Relaxed surfaces of MnHf2O5 (Cmcm)

Miller indices refer to the conventional cell with roughly a = 4.0 Å, b = 10.5 Å, c = 10.6 Å. A slab's termination, or an adsorbate's site, needn't be the most stable one. Unless it was free, the lattice is the bulk crystal's, which may come from another functional.

A (110) slab (16 Hf, 8 Mn and 40 O atoms), relaxed in r2SCAN:
64
Lattice="5.5717 0 0 0 10.6207 0 0 0 28.3785" pbc="T T F"
O 2.862 0.594 7.588
O 2.862 4.716 7.588
O 1.79 7.966 7.593
Mn 1.809 2.655 8.038
O 0.398 1.157 8.248
O 0.398 4.153 8.248
Hf 1.432 6.073 8.198
Hf 1.432 9.858 8.198
O 5.153 6.463 8.914
O 5.153 9.468 8.914
Hf 4.226 0.701 9.045
Hf 4.226 4.609 9.045
O 3.464 2.655 9.453
Mn 4.004 7.966 9.565
O 2.546 6.139 9.816
O 2.546 9.792 9.816
O 4.366 0.619 11.169
O 4.366 4.692 11.169
Mn 3.185 2.655 11.603
O 3.567 7.966 11.646
Hf 2.734 6.021 11.878
Hf 2.734 9.91 11.878
O 1.837 1.173 12.093
O 1.837 4.137 12.093
O 0.935 6.487 12.553
O 0.935 9.444 12.553
Hf 0.044 0.709 12.805
Hf 0.044 4.601 12.805
O 4.855 2.655 13.116
Mn 5.203 7.966 13.086
O 3.959 5.93 13.512
O 3.959 10.001 13.512
O 0.258 0.62 14.867
O 0.258 4.69 14.867
Mn 4.586 2.655 15.292
O 4.934 7.966 15.263
Hf 4.173 6.019 15.573
Hf 4.173 9.912 15.573
O 3.283 1.177 15.825
O 3.283 4.133 15.825
O 2.38 6.484 16.286
O 2.38 9.448 16.286
Hf 1.484 0.71 16.501
Hf 1.484 4.6 16.501
O 0.65 2.655 16.733
Mn 1.032 7.966 16.775
O 5.423 5.929 17.21
O 5.423 10.002 17.21
O 1.671 0.829 18.562
O 1.671 4.481 18.562
Mn 0.213 2.655 18.813
O 0.753 7.966 18.926
Hf 5.563 6.012 19.333
Hf 5.563 9.919 19.333
O 4.636 1.152 19.465
O 4.636 4.158 19.465
O 3.819 6.468 20.13
O 3.819 9.463 20.13
Hf 2.785 0.762 20.181
Hf 2.785 4.548 20.181
Mn 2.408 7.966 20.341
O 2.427 2.655 20.785
O 1.355 5.904 20.791
O 1.355 10.027 20.791

A (001) slab (8 Hf, 4 Mn and 20 O atoms), relaxed in r2SCAN with the first 12 atoms held:
32
Lattice="5.5717 0 0 -2.7603 7.3995 0 0 0 24.1423" pbc="T T F"
O 1.874 3.522 9.854
O -2.292 7.221 9.854
O 3.461 0.802 11.332
Mn 3.197 3.019 11.332
O -0.705 4.502 11.332
Mn -0.969 6.719 11.332
O 1.874 3.522 12.81
O -2.292 7.221 12.81
Hf 4.241 0.506 13.272
O 4.405 2.56 13.342
Hf 0.075 4.205 13.272
O 0.239 6.26 13.342
O 5.122 0.171 7.509
O 0.956 3.87 7.509
O 2.517 1.161 7.991
O -1.649 4.86 7.991
Hf 2.661 3.223 8.089
Hf -1.505 6.922 8.089
Hf 4.196 0.523 9.286
O 4.394 2.564 9.326
Hf 0.03 4.222 9.286
O 0.228 6.264 9.326
O 2.537 1.153 14.588
O -1.629 4.853 14.588
Hf 2.732 3.196 14.721
Hf -1.434 6.895 14.721
O 5.096 0.181 15.212
O 0.93 3.88 15.212
Mn 3.597 0.75 16.465
O 3.759 2.805 16.468
Mn -0.569 4.45 16.465
O -0.407 6.505 16.468

A (023) slab (32 Hf, 16 Mn and 80 O atoms), relaxed in r2SCAN:
128
Lattice="7.9156 0 0 1.9788 18.8931 0 0 0 26.2931" pbc="T T F"
O 1.979 7.091 7.516
O 5.937 7.091 7.516
O 3.958 0.953 8.012
O 7.916 0.953 8.012
O 1.977 3.821 8.152
O 5.935 3.821 8.152
O 3.96 9.47 8.238
O 7.917 9.47 8.238
Mn 3.956 2.965 8.316
Mn 7.914 2.965 8.316
O 1.979 15.806 8.358
O 5.936 15.806 8.358
Hf 1.981 8.784 8.516
Hf 5.938 8.784 8.516
O 3.958 17.563 8.807
O 7.915 17.563 8.807
Hf 1.979 18.178 8.789
Hf 5.936 18.178 8.789
Hf 1.977 5.668 8.884
Hf 5.935 5.668 8.884
Hf 3.957 15.383 8.882
Hf 7.915 15.383 8.882
Mn 3.959 11.356 9.171
Mn 7.917 11.356 9.171
O 3.959 13.46 9.358
O 7.917 13.46 9.358
O 3.956 5.44 9.461
O 7.914 5.44 9.461
O 1.981 10.726 9.694
O 5.938 10.726 9.694
O 1.979 7.629 10.041
O 5.937 7.629 10.041
O 3.957 2.774 10.444
O 7.915 2.774 10.444
O 3.958 15.647 10.822
O 7.916 15.647 10.822
O 1.979 18.482 10.778
O 5.937 18.482 10.778
O 1.977 5.091 11.178
O 5.935 5.091 11.178
Hf 3.956 4.624 11.418
Hf 7.914 4.624 11.418
Mn 3.958 17.676 11.391
Mn 7.916 17.676 11.391
O 3.96 11.561 11.499
O 7.918 11.561 11.499
Hf 3.96 13.734 11.579
Hf 7.918 13.734 11.579
Hf 1.982 11.01 11.738
Hf 5.939 11.01 11.738
O 1.982 13.268 11.741
O 5.939 13.268 11.741
Hf 3.958 1.483 11.903
Hf 7.916 1.483 11.903
Mn 1.978 7.191 11.997
Mn 5.936 7.191 11.997
O 1.979 0.953 12.241
O 5.937 0.953 12.241
O 1.979 9.179 12.483
O 5.936 9.179 12.483
O 3.956 6.356 12.726
O 7.914 6.356 12.726
O 3.957 3.253 12.945
O 7.915 3.253 12.945
O 3.958 17.303 13.348
O 7.916 17.303 13.348
O 3.96 14.2 13.567
O 7.918 14.2 13.567
O 1.979 11.377 13.81
O 5.937 11.377 13.81
O 3.958 0.71 14.052
O 7.916 0.71 14.052
Mn 1.98 13.365 14.296
Mn 5.937 13.365 14.296
Hf 1.979 0.18 14.39
Hf 5.937 0.18 14.39
O 1.976 7.288 14.552
O 5.934 7.288 14.552
Hf 1.976 9.546 14.555
Hf 5.934 9.546 14.555
Hf 3.955 6.822 14.715
Hf 7.913 6.822 14.715
O 3.955 8.995 14.794
O 7.913 8.995 14.794
Mn 3.958 2.879 14.902
Mn 7.915 2.879 14.902
Hf 3.96 15.932 14.875
Hf 7.917 15.932 14.875
O 1.981 15.465 15.115
O 5.939 15.465 15.115
O 1.979 2.074 15.515
O 5.937 2.074 15.515
O 3.957 4.909 15.471
O 7.915 4.909 15.471
O 3.959 17.782 15.85
O 7.917 17.782 15.85
O 1.979 12.927 16.252
O 5.937 12.927 16.252
O 1.977 9.83 16.599
O 5.935 9.83 16.599
O 3.96 15.116 16.832
O 7.917 15.116 16.832
O 3.957 7.096 16.935
O 7.915 7.096 16.935
Mn 3.956 9.2 17.122
Mn 7.914 9.2 17.122
Hf 3.958 5.173 17.411
Hf 7.916 5.173 17.411
Hf 1.981 14.888 17.409
Hf 5.938 14.888 17.409
Hf 1.979 2.378 17.504
Hf 5.937 2.378 17.504
O 3.958 2.993 17.486
O 7.916 2.993 17.486
Hf 1.977 11.772 17.777
Hf 5.935 11.772 17.777
O 1.979 4.75 17.935
O 5.937 4.75 17.935
Mn 3.96 17.591 17.977
Mn 7.917 17.591 17.977
O 3.956 11.086 18.055
O 7.914 11.086 18.055
O 1.98 16.735 18.141
O 5.938 16.735 18.141
O 1.979 0.71 18.281
O 5.937 0.71 18.281
O 1.979 13.465 18.777
O 5.937 13.465 18.777

A (011) slab (24 Hf, 12 Mn and 60 O atoms), relaxed in r2SCAN:
96
Lattice="7.9156 0 0 -3.9579 14.8765 0 0 0 26.1953" pbc="T T F"
O -0.002 11.611 7.277
O 3.956 11.61 7.276
Hf -1.981 11.456 7.849
Hf 1.977 11.456 7.849
O 0 3.314 8.218
O 3.957 3.314 8.218
O 1.978 5.758 8.454
O 5.936 5.758 8.454
O -1.98 9.795 8.799
O 1.978 9.795 8.799
Hf 0 5.168 8.871
Hf 3.957 5.168 8.871
Mn -1.979 7.758 9.034
Mn 1.978 7.757 9.034
O 0 0.244 9.457
O 3.958 0.244 9.457
O -1.98 12.319 9.606
O 1.978 12.319 9.606
O -0.001 7.272 9.666
O 3.957 7.272 9.666
Hf 0 2.217 9.855
Hf 3.958 2.217 9.855
Mn -1.979 14.498 9.86
Mn 1.978 14.498 9.86
O 1.979 2.029 10.42
O 5.937 2.029 10.42
O 0 4.324 10.592
O 3.958 4.324 10.592
Hf -1.979 10.694 10.867
Hf 1.979 10.694 10.867
O 0 10.255 11.132
O 3.958 10.255 11.132
O -1.979 8.534 11.249
O 1.979 8.534 11.249
Hf 0 8.041 11.588
Hf 3.958 8.041 11.588
O -1.979 14.541 11.914
O 1.979 14.542 11.914
O 0 2.084 12.191
O 3.958 2.084 12.191
Hf 1.979 1.643 12.567
Hf 5.937 1.643 12.567
Mn 0 4.309 12.608
Mn 3.958 4.309 12.608
O -0.001 6.371 12.653
O 3.957 6.371 12.653
O -1.979 11.533 12.721
O 1.979 11.533 12.721
O 1.979 3.631 13.474
O 5.937 3.631 13.474
O 0.001 8.794 13.543
O 3.958 8.794 13.543
Mn 0 10.855 13.587
Mn 3.958 10.855 13.587
Hf -1.979 13.522 13.628
Hf 1.979 13.522 13.628
O 0 13.081 14.005
O 3.958 13.081 14.005
O 1.979 0.623 14.282
O 5.937 0.623 14.282
Hf 0 7.124 14.607
Hf 3.958 7.124 14.607
O 1.979 6.631 14.946
O 5.937 6.631 14.946
O 0 4.91 15.063
O 3.958 4.91 15.063
Hf 1.979 4.471 15.328
Hf 5.937 4.471 15.328
O 0 10.84 15.603
O 3.958 10.84 15.603
O -1.979 13.136 15.776
O 1.979 13.136 15.776
Mn 1.979 0.667 16.336
Mn 5.937 0.667 16.335
Hf 0 12.947 16.34
Hf 3.958 12.947 16.34
O 0.001 7.893 16.529
O 3.958 7.893 16.529
O 1.98 2.846 16.59
O 5.938 2.845 16.59
O 0 0.044 16.738
O 3.958 0.044 16.738
Mn 1.979 7.407 17.161
Mn 5.937 7.407 17.161
Hf 0 9.996 17.324
Hf 3.958 9.997 17.324
O 1.98 5.369 17.396
O 5.938 5.369 17.396
O -1.979 9.406 17.741
O 1.979 9.406 17.741
O 0 11.851 17.978
O 3.958 11.851 17.978
Hf 1.981 3.708 18.347
Hf 5.939 3.708 18.347
O 0.002 3.554 18.919
O 3.96 3.554 18.919
